Relaxed structures from a DFT study of the reaction Ge2H5* → GeH2* + GeH3* (decomposition of an adsorbed fragment; the group's GeH3 moves to a surface Si atom that is bonded to its site, and its Ge atom bonds to a surface Si atom that is bonded to its site) at neighbouring atoms of two dimers in one row (Si-Ge2H5 and Si-H) on otherwise clean Si(001)-2×1

They can include metastable forms and reference structures, such as a clean host or a free molecule. Learned potentials proposed many of the starting structures, and made any amorphous part.

A slab (Ge2H40Si112), relaxed in r2SCAN+rVV10 with the first 64 atoms held:
154
Lattice="15.3748 0 0 0 15.3748 0 0 0 27.5" pbc="T T F"
H 1.922 0.789 6
H 5.766 0.789 6
H 9.609 0.789 6
H 13.453 0.789 6
H 1.922 3.055 6
H 5.766 3.055 6
H 9.609 3.055 6
H 13.453 3.055 6
H 1.922 4.633 6
H 5.766 4.633 6
H 9.609 4.633 6
H 13.453 4.633 6
H 1.922 6.899 6
H 5.766 6.899 6
H 9.609 6.899 6
H 13.453 6.899 6
H 1.922 8.476 6
H 5.766 8.476 6
H 9.609 8.476 6
H 13.453 8.476 6
H 1.922 10.742 6
H 5.766 10.742 6
H 9.609 10.742 6
H 13.453 10.742 6
H 1.922 12.32 6
H 5.766 12.32 6
H 9.609 12.32 6
H 13.453 12.32 6
H 1.922 14.586 6
H 5.766 14.586 6
H 9.609 14.586 6
H 13.453 14.586 6
Si 1.922 1.922 6.968
Si 5.766 1.922 6.968
Si 9.609 1.922 6.968
Si 13.453 1.922 6.968
Si 1.922 5.766 6.968
Si 5.766 5.766 6.968
Si 9.609 5.766 6.968
Si 13.453 5.766 6.968
Si 1.922 9.609 6.968
Si 5.766 9.609 6.968
Si 9.609 9.609 6.968
Si 13.453 9.609 6.968
Si 1.922 13.453 6.968
Si 5.766 13.453 6.968
Si 9.609 13.453 6.968
Si 13.453 13.453 6.968
Si 0 1.922 8.327
Si 3.844 1.922 8.327
Si 7.687 1.922 8.327
Si 11.531 1.922 8.327
Si 0 5.766 8.327
Si 3.844 5.766 8.327
Si 7.687 5.766 8.327
Si 11.531 5.766 8.327
Si 0 9.609 8.327
Si 3.844 9.609 8.327
Si 7.687 9.609 8.327
Si 11.531 9.609 8.327
Si 0 13.453 8.327
Si 3.844 13.453 8.327
Si 7.687 13.453 8.327
Si 11.531 13.453 8.327
Si 3.872 0.003 9.696
Si 7.636 0.002 9.702
Si 11.525 0.007 9.705
Si 15.311 0.001 9.679
Si 3.899 3.835 9.671
Si 7.666 3.84 9.674
Si 11.606 3.832 9.665
Si 15.363 3.842 9.684
Si 3.864 7.694 9.677
Si 7.642 7.692 9.682
Si 11.575 7.702 9.666
Si 15.327 7.69 9.675
Si 3.903 11.529 9.687
Si 7.658 11.528 9.688
Si 11.56 11.522 9.702
Si 15.344 11.53 9.689
Si 1.891 0 10.937
Si 1.955 3.841 10.943
Si 9.648 3.811 10.9
Si 1.901 7.687 10.941
Si 9.62 7.73 10.916
Si 1.943 11.532 10.939
Si 9.569 0.017 11.014
Si 9.598 11.502 10.983
Si 13.422 0.003 11.133
Si 5.777 3.821 11.117
Si 13.484 3.842 11.132
Si 5.741 7.705 11.121
Si 13.448 7.694 11.123
Si 13.459 11.525 11.147
Si 5.751 0.007 11.17
Si 5.787 11.529 11.154
Si 9.714 5.766 12.111
Si 1.911 1.919 12.268
Si 9.543 1.968 12.335
Si 1.943 5.765 12.268
Si 1.912 9.61 12.265
Si 9.564 9.58 12.334
Si 9.564 13.434 12.291
Si 1.912 13.455 12.266
Si 13.454 1.923 12.546
Si 5.749 5.76 12.466
Si 13.489 5.772 12.519
Si 13.45 13.459 12.542
Si 5.774 1.938 12.59
Si 5.764 9.601 12.569
Si 13.441 9.6 12.554
Si 5.766 13.451 12.568
Si 7.873 5.76 13.47
Si 11.439 5.773 13.7
Si 0.1 1.81 13.811
Si 3.725 2.03 13.802
Si 11.418 1.996 13.791
Si 3.766 5.659 13.801
Si 0.123 5.87 13.793
Si 0.099 9.495 13.802
Si 11.398 9.595 13.799
Si 3.726 9.722 13.797
Si 3.726 13.346 13.801
Si 11.413 13.408 13.782
Si 7.792 13.483 13.83
Si 0.098 13.562 13.803
Si 7.776 1.957 13.927
Si 7.759 9.541 13.891
Si 2.841 0.001 14.539
Si 0.988 3.84 14.539
Si 2.865 7.685 14.532
Si 0.979 11.528 14.534
Si 10.476 0.018 14.569
Si 10.782 3.924 14.989
Si 8.38 4.043 14.986
Si 8.392 7.482 14.974
Si 10.793 7.639 14.968
Si 8.362 11.524 15.037
Si 10.77 11.51 15.026
Si 8.275 0.004 15.195
Si 3.214 3.846 15.255
Si 0.64 7.68 15.257
Si 3.201 11.532 15.261
Si 0.615 15.37 15.273
H 11.339 7.593 16.357
H 7.87 11.549 16.445
H 11.329 11.536 16.408
H 6.12 5.771 16.619
Ge 7.657 5.773 16.593
H 13.312 3.887 16.961
Ge 11.793 3.922 17.136
H 11.367 2.686 17.923
H 11.423 5.169 17.933
H 8.161 5.784 18.044

A slab (Ge2H38Si112), relaxed in r2SCAN+rVV10 with the first 64 atoms held:
152
Lattice="15.3748 0 0 0 15.3748 0 0 0 27.5" pbc="T T F"
H 1.922 0.789 6
H 5.766 0.789 6
H 9.609 0.789 6
H 13.453 0.789 6
H 1.922 3.055 6
H 5.766 3.055 6
H 9.609 3.055 6
H 13.453 3.055 6
H 1.922 4.633 6
H 5.766 4.633 6
H 9.609 4.633 6
H 13.453 4.633 6
H 1.922 6.899 6
H 5.766 6.899 6
H 9.609 6.899 6
H 13.453 6.899 6
H 1.922 8.476 6
H 5.766 8.476 6
H 9.609 8.476 6
H 13.453 8.476 6
H 1.922 10.742 6
H 5.766 10.742 6
H 9.609 10.742 6
H 13.453 10.742 6
H 1.922 12.32 6
H 5.766 12.32 6
H 9.609 12.32 6
H 13.453 12.32 6
H 1.922 14.586 6
H 5.766 14.586 6
H 9.609 14.586 6
H 13.453 14.586 6
Si 1.922 1.922 6.968
Si 5.766 1.922 6.968
Si 9.609 1.922 6.968
Si 13.453 1.922 6.968
Si 1.922 5.766 6.968
Si 5.766 5.766 6.968
Si 9.609 5.766 6.968
Si 13.453 5.766 6.968
Si 1.922 9.609 6.968
Si 5.766 9.609 6.968
Si 9.609 9.609 6.968
Si 13.453 9.609 6.968
Si 1.922 13.453 6.968
Si 5.766 13.453 6.968
Si 9.609 13.453 6.968
Si 13.453 13.453 6.968
Si 0 1.922 8.327
Si 3.844 1.922 8.327
Si 7.687 1.922 8.327
Si 11.531 1.922 8.327
Si 0 5.766 8.327
Si 3.844 5.766 8.327
Si 7.687 5.766 8.327
Si 11.531 5.766 8.327
Si 0 9.609 8.327
Si 3.844 9.609 8.327
Si 7.687 9.609 8.327
Si 11.531 9.609 8.327
Si 0 13.453 8.327
Si 3.844 13.453 8.327
Si 7.687 13.453 8.327
Si 11.531 13.453 8.327
Si 3.87 0.004 9.695
Si 7.633 0.003 9.7
Si 11.524 0.007 9.705
Si 15.312 0.001 9.679
Si 3.896 3.835 9.668
Si 7.661 3.839 9.67
Si 11.605 3.832 9.665
Si 15.362 3.841 9.683
Si 3.865 7.693 9.676
Si 7.646 7.694 9.685
Si 11.574 7.703 9.668
Si 15.329 7.69 9.674
Si 3.904 11.529 9.686
Si 7.664 11.527 9.692
Si 11.56 11.521 9.704
Si 15.347 11.53 9.689
Si 1.891 0 10.939
Si 1.954 3.842 10.942
Si 9.643 3.809 10.893
Si 1.902 7.687 10.939
Si 9.624 7.734 10.926
Si 1.945 11.532 10.94
Si 9.567 0.018 11.01
Si 9.604 11.501 10.996
Si 13.423 0.004 11.131
Si 5.773 3.819 11.112
Si 13.484 3.84 11.13
Si 5.741 7.704 11.121
Si 13.449 7.694 11.121
Si 13.461 11.527 11.146
Si 5.749 0.008 11.167
Si 5.788 11.528 11.154
Si 9.707 5.763 12.105
Si 1.914 1.92 12.269
Si 9.541 1.969 12.33
Si 1.943 5.765 12.268
Si 1.916 9.609 12.265
Si 9.559 13.438 12.296
Si 1.916 13.454 12.268
Si 9.565 9.58 12.362
Si 13.454 1.923 12.545
Si 5.744 5.756 12.46
Si 13.494 5.771 12.514
Si 13.457 13.46 12.54
Si 5.774 1.938 12.586
Si 5.763 9.6 12.57
Si 13.457 9.6 12.551
Si 5.765 13.452 12.565
Si 7.865 5.754 13.464
Si 11.444 5.761 13.685
Si 0.101 1.812 13.809
Si 3.728 2.032 13.805
Si 11.414 1.991 13.786
Si 3.766 5.657 13.8
Si 0.124 5.873 13.794
Si 0.108 9.491 13.805
Si 11.433 9.597 13.816
Si 3.728 9.72 13.799
Si 3.729 13.348 13.803
Si 11.424 13.416 13.781
Si 7.785 13.491 13.831
Si 0.102 13.562 13.805
Si 7.774 1.955 13.921
Si 7.75 9.539 13.902
Si 2.846 0.003 14.542
Si 0.993 3.842 14.537
Si 2.864 7.683 14.531
Si 0.981 11.528 14.536
Si 10.463 0.015 14.563
Si 10.768 7.631 14.899
Si 10.781 3.919 14.982
Si 8.38 4.04 14.981
Si 8.382 7.477 14.971
Si 8.348 11.529 15.033
Si 10.751 11.517 14.969
Si 8.26 0.007 15.205
Si 0.62 -0.001 15.27
Si 3.218 3.848 15.261
Si 0.639 7.677 15.266
Si 3.202 11.533 15.26
H 7.868 11.559 16.445
H 6.125 5.765 16.617
Ge 7.663 5.766 16.591
H 13.324 3.993 16.931
Ge 11.806 3.989 17.121
H 11.41 5.257 17.872
H 11.424 2.772 17.958
H 8.169 5.775 18.041
